Relaxed structures: amorphous Hf61Ta26Al13 oxide

A learned potential made each cell by melting and quenching, and DFT then relaxed it at 0 K.

A cell of the glass, with its volume free (Al4Hf20O66Ta8), relaxed in r2SCAN+rVV10:
98
Lattice="10.7106 0 0 0 10.7106 0 0 0 10.7106" pbc="T T T"
Al 9.386 9.652 0.107
O 9.005 2.371 0.25
O 1.322 3.05 0.338
Al 6.811 8.687 0.296
Ta 7.41 1.306 0.377
O 1.049 6.54 0.616
Hf 5.41 5.478 0.706
O 3.756 1.04 0.808
O 9.177 5.335 1.015
O 0.047 8.814 1.133
O 6.247 7.305 1.238
Hf 2.202 8.119 1.22
O 6.453 10.238 1.193
O 0.516 0.969 1.4
O 6.669 4.259 1.421
O 8.94 10.537 1.577
O 4.144 8.795 2.012
Hf 8.517 3.816 2.069
O 2.278 4.325 2.184
Ta 3.806 0.006 2.333
O 7.424 1.847 2.261
O 4.315 5.909 2.32
O 1.99 9.88 2.32
Hf 1.382 2.525 2.524
Ta 10.678 10.182 2.64
O 10.288 3.122 2.895
O 1.852 7.207 3.078
Ta 5.451 7.481 3.094
Hf 7.335 10.657 3.122
O 2.83 1.315 3.349
O 5.286 0.467 3.492
O 9.496 7.227 3.549
O 6.498 8.885 3.717
Hf 2.87 5.47 3.771
O 6.58 6.188 3.784
O 8.782 4.631 3.921
O 9.07 9.914 3.896
O 0.277 0.848 3.965
Ta 0.406 7.333 4.442
O 0.64 9.212 4.389
O 0.875 5.364 4.474
O 4.135 7.18 4.495
O 1.416 2.769 4.796
Hf 8.178 6.34 4.898
Hf 10.426 3.759 4.978
O 3.445 10.019 5.025
O 7.384 0.705 5.081
Hf 1.97 0.779 5.235
O 3.473 4.493 5.323
O 5.711 2.648 5.447
Hf 5.23 0.54 5.562
Hf 9.493 0.102 5.658
O 9.346 2.151 5.854
O 9.984 6.947 6.038
O 7.817 4.672 6.091
O 1.856 7.262 6.11
Hf 3.725 8.277 6.111
O 3.565 1.607 6.17
Al 4.279 3.309 6.278
Hf 7.443 2.599 6.437
O 5.471 9.442 6.596
O 0.654 0.03 6.692
O 7.24 7.037 6.67
O 10.522 4.525 6.944
O 5.444 4.727 7.101
O 8.56 9.921 7.129
O 6.375 1.147 7.436
Hf 0.655 6.319 7.472
O 2.865 9.239 7.688
Ta 7.2 5.536 7.757
O 4.262 7.065 7.771
O 3.91 3.202 8.128
Hf 6.817 10.013 8.074
O 7.935 3.58 8.217
Al 9.667 4.087 8.487
Ta 4.219 5.161 8.536
Hf 1.144 9.75 8.518
O 2.33 5.477 8.561
O 10.372 2.492 8.7
O 0.286 7.872 8.725
O 8.808 5.912 8.769
O 4.689 10.569 9.059
Hf 4.04 8.53 9.245
O 1.968 1.028 9.273
O 5.967 5.666 9.385
O 6.09 8.542 9.421
O 0.162 5.026 9.521
Hf 4.069 1.595 9.56
O 10.425 10.539 9.743
O 7.889 10.58 9.847
Ta 0.349 1.655 10.157
O 5.963 2.073 10.246
O 2.328 9.204 10.188
O 3.936 4.35 10.388
Hf 9.864 6.619 10.498
O 3.648 6.981 10.578
Hf 1.939 4.923 10.665
O 8.486 8.164 10.67

A cell of the glass, with its volume free (Al5Hf20O70Ta9), relaxed in r2SCAN+rVV10:
104
Lattice="10.8309 0 0 0 10.8309 0 0 0 10.8309" pbc="T T T"
O 8.689 7.085 0.046
O 3.468 8.777 0.017
Hf 9.609 5.31 0.132
Al 3.144 10.637 0.121
Hf 7.732 2.437 0.218
Hf 0.286 1.931 0.288
O 5.722 5.81 0.467
O 2.104 3.078 0.75
O 8.348 9.562 0.809
O 9.508 3.363 0.913
O 0.991 8.065 0.888
O 4.555 0.542 1.011
O 2.895 6.13 1.008
Hf 6.465 10.382 1.149
O 6.245 3.288 1.405
O 6.108 8.287 1.573
O 2.046 10.43 1.565
O 10.704 5.486 1.823
O 7.532 1.216 1.919
Hf 4.358 2.396 1.942
Hf 8.331 7.845 1.87
O 8.127 5.584 2.049
O 0.226 2.101 2.376
O 4.013 4.279 2.549
Hf 6.261 5.025 2.495
Ta 1.829 8.869 2.463
Al 3.385 5.927 2.694
Hf 10.025 4.005 2.821
O 3.678 8.659 2.779
O 4.992 6.55 3.084
O 6.527 10.143 3.213
O 3.115 1.385 3.287
O 9.767 8.001 3.284
O 5.512 2.006 3.53
O 2.062 6.747 3.542
Ta 5.471 8.478 3.571
Ta 7.495 1.205 3.83
O 7.317 7.637 3.775
O 8.462 2.964 3.917
O 9.017 0.216 4.031
O 0.908 3.995 4.017
O 1.045 9.742 3.953
Hf 1.39 2.058 4.065
O 6.68 4.821 4.497
O 9.715 5.466 4.483
O 4.615 9.894 4.739
Hf 0.935 5.865 4.906
Ta 8.894 7.445 4.992
Hf 4.369 1.194 5.074
Hf 10.417 10.218 5.212
O 2.79 2.529 5.442
O 6.461 0.991 5.479
O 0.092 1.366 5.483
O 4.101 5.003 5.534
O 5.313 7.64 5.465
Hf 8.44 4.184 5.647
O 8.834 9.091 5.796
O 10.789 7.394 5.909
Hf 5.813 5.647 6.191
O 7.93 6.32 6.219
O 2.513 7.901 6.324
Ta 4.058 8.881 6.356
O 8.563 2.229 6.509
O 1.668 5.095 6.556
O 3.416 10.711 6.642
O 10.193 4.034 6.794
O 4.761 2.279 6.863
Hf 3.328 3.837 6.941
O 0.702 9.951 6.891
O 6.958 4.079 6.96
Al 1.005 8.243 7.249
Hf 6.696 1.994 7.333
Ta 10.375 2.127 7.432
O 1.451 1.92 7.589
O 4.898 4.874 7.979
O 4.857 8.769 8.023
O 6.841 0.094 8.052
Hf 2.091 0.151 8.227
O 9.678 0.6 8.216
Hf 0.465 5.005 8.275
O 0.935 6.976 8.454
O 8.801 8.673 8.697
O 2.35 4.144 8.799
O 9.485 5.765 8.865
O 1.817 9.053 8.909
Al 5.438 10.247 8.865
O 6.57 6.583 9.04
Al 8.32 7.079 9.091
O 6.531 2.795 9.228
O 10.609 3.092 9.227
O 3.9 0.157 9.282
Hf 8.425 10.393 9.518
Ta 5.999 4.669 9.617
O 3.529 6.561 9.561
Ta 1.954 7.531 10.129
O 6.184 9.275 10.128
O 1.617 0.692 10.191
O 7.803 4.452 10.32
O 0.902 5.521 10.33
O 6.913 0.715 10.401
O 4.433 3.795 10.465
Hf 5.151 7.568 10.479
O 9.415 1.037 10.691
Ta 2.714 4.571 10.659

A cell of the glass, with its volume free (Al4Hf20O66Ta8), relaxed in r2SCAN+rVV10:
98
Lattice="10.3428 0 0 0 10.3428 0 0 0 10.3428" pbc="T T T"
O 1.443 1.076 0.128
O 2.606 8.805 0.138
Hf 0.57 9.43 0.085
O 7.521 3.511 0.294
O 8.978 6.045 0.433
O 8.86 8.931 0.422
O 4.353 0.487 0.611
O 5.581 8.745 0.553
O 3.704 4.998 0.768
O 0.816 5.117 0.791
O 9.828 2.696 0.895
Hf 5.887 4.523 1.099
Hf 7.804 1.783 1.517
O 3.91 7.401 1.676
Ta 3.772 9.297 1.651
O 9.618 0.435 1.791
O 2.871 2.598 1.771
O 0.335 8.167 1.813
Ta 2.24 4.568 1.922
Hf 9.403 4.563 1.9
O 7.598 7.566 2.011
Hf 0.876 1.652 2.143
O 5.884 2.656 2.224
O 7.529 4.972 2.243
O 2.192 0.046 2.4
Ta 8.851 9.032 2.423
O 7.271 0.057 2.673
O 5.515 5.769 2.834
O 0.812 3.556 3.009
O 1.918 6.132 2.978
O 4.559 0.023 3.276
O 8.415 2.735 3.3
Al 0.978 7.64 3.438
Hf 4.396 2.559 3.508
O 3.54 4.349 3.481
O 9.506 5.852 3.541
Hf 7.316 6.358 3.712
Hf 3.886 6.494 3.658
O 2.701 8.335 3.766
O 10.168 9.128 3.909
O 7.808 8.57 4.13
O 0.695 1.161 4.257
O 5.335 7.942 4.333
Ta 6.245 9.706 4.293
Hf 2.546 10.229 4.49
O 3.075 1.833 4.977
O 6.971 4.801 5.032
O 6.343 1.095 5.083
Hf 7.717 2.918 5.14
O 5.312 3.128 5.218
O 0.754 7.122 5.169
Al 9.996 10.252 5.289
Al 9.944 5.731 5.419
Hf 0.964 2.881 5.476
O 9.571 3.927 5.538
O 4.133 6.13 5.607
O 8.421 6.656 5.638
O 8.848 1.129 5.911
O 4.155 9.943 5.857
O 1.248 9.754 6.01
O 1.789 4.59 6.157
O 6.565 9.086 6.279
Hf 4.622 7.951 6.517
Hf 4.703 1.516 6.587
Hf 5.454 4.748 6.589
O 9.304 9.057 6.698
Ta 0.893 8.028 6.948
O 6.19 6.667 7.032
Ta 7.795 7.689 7.039
O 2.68 7.799 7.061
O 0.948 2.113 7.216
O 3.903 3.336 7.25
O 0.048 6.274 7.234
O 6.743 3.633 7.527
Hf 8.314 0.359 7.818
O 6.332 1.078 7.786
Ta 2.537 4.591 7.91
O 4.171 5.583 8.2
O 3.932 0.904 8.45
O 8.606 2.217 8.511
O 4.675 8.343 8.536
O 8.409 6.79 8.623
O 10.241 4.292 8.732
O 7.295 9.026 8.692
O 10.01 0.213 8.93
O 0.478 8.044 8.92
Hf 0.2 2.244 9.123
Al 6.918 2.699 9.08
O 2.018 6.058 9.155
O 2.122 3.31 9.296
Ta 10.272 6.015 9.318
Hf 5.509 10.098 9.333
O 5.21 3.099 9.854
Hf 3.941 6.924 9.904
Hf 3.528 2.09 10.064
O 7.012 0.982 10.176
O 5.882 6.165 10.214
Hf 7.411 7.554 10.331

A cell of the glass, with its volume free (Al4Hf20O66Ta8), relaxed in r2SCAN+rVV10:
98
Lattice="10.5265 0 0 0 10.5265 0 0 0 10.5265" pbc="T T T"
Hf 9.597 3.266 0.067
O 2.853 4.731 0.12
O 4.733 7.28 0.159
O 9.479 9.606 0.195
Hf 3.073 2.74 0.495
O 4.328 9.652 0.492
O 6.808 10.341 0.623
O 2.218 7.1 0.738
O 1.994 10.114 0.821
Ta 6.002 8.547 1.006
O 4.625 1.532 1.187
O 0.287 4.59 1.191
O 5.784 4.86 1.322
O 7.95 2.785 1.506
Hf 8.435 0.642 1.604
O 10.266 1.46 1.602
Hf 8.962 7.635 1.584
Hf 3.641 5.775 1.847
Hf 3.597 0.052 2.335
O 2.341 1.769 2.341
O 8.685 5.609 2.255
O 3.54 3.859 2.428
O 6.994 7.668 2.409
O 0.116 7.317 2.537
O 8.881 9.449 2.646
Hf 7.223 4.192 2.674
O 5.352 9.413 2.701
Ta 0.111 5.283 2.992
Al 0.733 1.876 3.107
O 1.929 5.894 3.201
O 4.532 6.794 3.308
O 2.629 9.109 3.27
O 7.975 1.013 3.56
O 0.087 3.48 3.61
O 4.453 1.091 3.807
O 5.753 3.426 3.877
O 0.221 0.498 4.117
Ta 3.73 2.781 4.063
Hf 1.334 7.974 4.13
Hf 5.733 8.099 4.201
O 8.114 3.677 4.51
Ta 8.927 10.18 4.555
O 9.752 5.848 4.69
O 9.92 8.383 4.74
O 2.038 2.114 4.798
O 6.678 6.407 4.995
O 3.835 4.581 5.123
O 7.537 8.881 5.21
Hf 6.726 2.579 5.532
Al 5.367 5.373 5.667
O 1.993 7.03 5.775
O 1.631 9.46 5.84
O 4.7 2.297 5.902
Hf 9.644 4.067 5.857
Hf 8.633 7.168 5.879
Ta 1.125 0.806 6.037
O 5.171 9.092 5.971
O 7.474 0.704 6.054
O 0.999 4.459 6.079
O 10.291 2.194 6.228
O 9.784 10.363 6.269
O 6.204 4.21 6.668
Hf 2.597 5.255 6.651
O 4.527 6.402 6.863
O 2.776 0.993 6.973
O 8.635 5.481 7.042
Ta 6.496 9.798 7.114
O 8.174 2.986 7.178
O 9.973 7.829 7.426
Hf 1.499 8.181 7.411
O 7.168 7.824 7.576
Hf 9.097 1.222 7.667
Ta 4.025 2.136 7.722
O 5.794 1.084 7.927
O 3.191 3.757 7.903
Al 7.458 4.517 7.969
O 0.527 0.682 8.113
O 1.755 6.297 8.267
O 8.165 10.039 8.269
Hf 5.3 7.273 8.473
O 3.365 8.27 8.529
O 6.146 5.529 8.936
O 5.643 9.356 8.85
O 10.403 4.298 9.124
Hf 8.953 8.352 9.124
O 1.113 8.978 9.322
O 3.422 1.147 9.407
O 5.125 2.923 9.663
O 7.812 3.946 9.687
O 9.189 1.479 9.752
Hf 5.341 0.755 9.996
Hf 1.006 5.625 9.998
Hf 0.551 0.428 10.149
Al 6.125 4.289 10.212
O 9.929 6.945 10.329
Ta 2.765 8.612 10.342
O 1.228 2.342 10.367
O 7.462 7.826 10.453

A cell of the glass, with its volume free (Al5Hf19O68Ta9), relaxed in r2SCAN+rVV10:
101
Lattice="10.6736 0 0 0 10.6736 0 0 0 10.6736" pbc="T T T"
O 8.766 5.018 0.24
O 0.032 7.079 0.215
O 5.162 9.173 0.192
O 6.856 0.46 0.26
O 7.965 2.718 0.283
O 0.432 9.925 0.312
O 6.952 7.163 0.489
O 0.306 1.78 0.627
Hf 1.581 5.997 1.034
Hf 9.743 3.381 1.075
O 3.071 4.666 1.287
Ta 3.671 9.557 1.307
O 2.821 0.533 1.411
O 2.252 8.165 1.429
O 6.449 4.469 1.466
Hf 6.412 2.048 1.604
O 8.625 9.581 1.631
O 4.43 2.484 1.69
Hf 10.384 0.191 1.931
Ta 6.538 6.277 2.122
O 4.709 6.421 2.276
O 9.042 1.826 2.382
O 5.222 10.631 2.374
O 8.538 6.812 2.585
O 10.096 4.482 2.763
O 0.247 8.849 2.983
O 1.901 6.268 3.089
O 1.258 0.88 3.213
Hf 3.189 1.816 3.156
O 3.61 8.962 3.238
O 6.499 8.205 3.318
O 2.034 3.489 3.397
Hf 3.593 5.071 3.359
Hf 8.602 8.828 3.539
O 6.648 2.182 3.598
Ta 1.837 8.185 3.669
O 6.914 5.566 3.916
Ta 5.481 9.68 4.033
O 9.631 10.624 4
Al 0.479 3.838 4.122
O 4.364 3.388 4.17
Ta 8.989 5.781 4.181
Hf 8.436 1.704 4.424
O 7.189 10.364 4.478
O 4.34 0.747 4.696
O 9.507 7.524 4.737
O 10.496 2.351 4.783
O 8.627 3.849 4.831
O 4.394 6.155 4.87
O 0.121 5.338 4.982
O 1.854 9.753 5.04
Ta 0.62 0.623 5.102
O 2.008 7.335 5.419
Al 6.084 5.817 5.458
Hf 5.547 2.533 5.573
O 4.443 9.076 5.64
O 2.152 1.409 5.884
Al 3.275 10.529 5.932
O 8.064 6.011 6.055
O 7.485 2.051 6.201
O 6.179 4.291 6.294
Al 3.967 7.333 6.307
O 1.723 3.899 6.408
O 10.004 0.417 6.485
O 5.838 7.125 6.609
Hf 1.152 5.838 6.683
O 8.61 8.893 6.723
Hf 8.258 4.097 6.813
O 4.273 2.456 7.06
O 3.12 5.936 7.125
Hf 7.5 7.527 7.62
O 3.295 10.586 7.643
Ta 2.487 2.733 7.655
O 10.09 4.719 7.659
Ta 9.57 9.944 7.964
O 3.937 7.853 8.162
O 5.869 0.558 8.336
O 0.528 7.023 8.279
O 0.954 1.84 8.374
O 7.555 3.281 8.545
O 0.703 9.787 8.48
O 7.933 5.861 8.689
Al 3.631 6.063 8.816
O 6.463 8.763 8.785
Hf 4.543 9.609 8.809
O 2.795 4.246 8.896
O 8.733 0.631 8.951
Ta 7.066 1.529 9.283
O 8.894 8.566 9.306
Hf 9.97 5.747 9.449
O 3.146 1.891 9.704
O 5.022 5.234 9.658
Hf 1.505 0.765 9.946
Hf 1.219 8.324 9.859
Hf 6.967 4.577 10.074
O 2.54 6.694 10.077
O 2.853 9.685 10.079
O 5.735 2.757 10.221
Hf 3.904 3.557 10.502
O 0.51 4.537 10.671
Hf 7.369 9.046 10.667

A cell of the glass, with its volume free (Al3Hf20O67Ta9), relaxed in r2SCAN+rVV10:
99
Lattice="10.7748 0 0 0 10.7748 0 0 0 10.7748" pbc="T T T"
O 8.361 1.465 0.009
O 0.796 2.398 0.085
O 2.504 9.058 0.082
O 9.077 5.099 0.375
Hf 0.065 4.323 0.517
O 4.939 8.508 0.677
Hf 5.547 2.473 0.852
O 1.461 5.274 1.395
Hf 0.728 9.188 1.399
O 10.223 0.29 1.476
O 6.522 6.082 1.499
O 1.915 0.177 1.559
Ta 3.604 9.784 1.624
O 7.266 10.697 1.711
O 4.388 0.9 1.855
O 7.076 3.096 1.992
Hf 8.504 1.695 2.085
O 10.146 2.972 2.072
Al 5.574 7.559 2.119
O 10.203 7.708 2.108
Ta 0.925 1.721 2.172
O 4.633 3.675 2.251
O 2.357 2.828 2.488
O 2.336 8.698 2.531
O 7.227 8.127 2.729
O 4.509 6.289 2.815
Hf 2.82 5.174 2.854
O 4.883 9.131 3.035
Hf 6.104 4.818 3.294
Ta 8.894 7.373 3.408
O 8.046 5.701 3.577
Hf 4.041 2.061 3.668
Hf 7.083 10.063 3.674
O 7.966 1.187 3.889
O 0.599 1.319 3.951
O 1.618 6.292 3.956
O 8.945 9.239 4.057
O 3.027 0.02 4.168
O 5.507 0.502 4.368
O 3.231 4.087 4.442
O 5.677 3.016 4.581
O 0.746 9.52 4.977
Ta 4.334 9.588 5.04
O 5.369 5.451 5.117
O 9.917 7.25 5.193
O 6.129 8.774 5.152
Hf 1.408 7.6 5.317
O 3.317 8.092 5.416
O 3.164 1.976 5.524
Ta 1.634 0.748 5.583
Hf 6.66 1.545 5.837
O 7.782 10.522 5.846
Hf 9.712 9.635 5.943
O 10.311 0.744 6.236
Hf 4.14 3.879 6.204
O 8.165 2.694 6.301
O 7.668 5.944 6.386
O 10.076 4.449 6.568
Al 5.95 6.204 6.568
O 4.87 10.375 6.726
O 1.149 2.396 6.809
Ta 9.399 6.173 6.836
Ta 9.915 2.563 6.899
O 2.296 10.461 6.925
O 0.885 6.495 6.968
O 5.131 2.277 7.057
O 8.565 8.377 7.221
Hf 6.712 9.342 7.169
O 5.476 7.677 7.396
O 2.694 4.423 7.634
O 5.28 4.936 7.581
O 0.173 9.058 7.604
O 6.738 0.64 7.886
O 2.835 7.863 8.196
Ta 4.868 0.852 8.464
Ta 1.891 6.135 8.616
O 9.965 2.457 8.724
O 9.112 6.391 8.705
Hf 1.733 2.748 8.76
Hf 1.832 9.6 8.813
O 1.177 0.753 8.991
O 3.551 2.108 9.115
Hf 9.707 8.367 9.093
O 3.861 10.077 9.054
O 8.902 10.343 9.128
O 6.281 9.233 9.177
Al 5.038 5.085 9.292
Hf 4.606 8.023 9.325
O 0.967 4.564 9.457
O 6.094 6.474 9.596
O 0.677 7.22 9.602
O 3.597 6.058 9.668
Hf 10.223 0.826 10.107
O 5.711 0.895 10.247
O 5.515 3.773 10.249
O 0.169 9.597 10.268
Hf 7.346 10.389 10.459
Hf 7.705 6.4 10.73
O 8.305 8.311 10.676
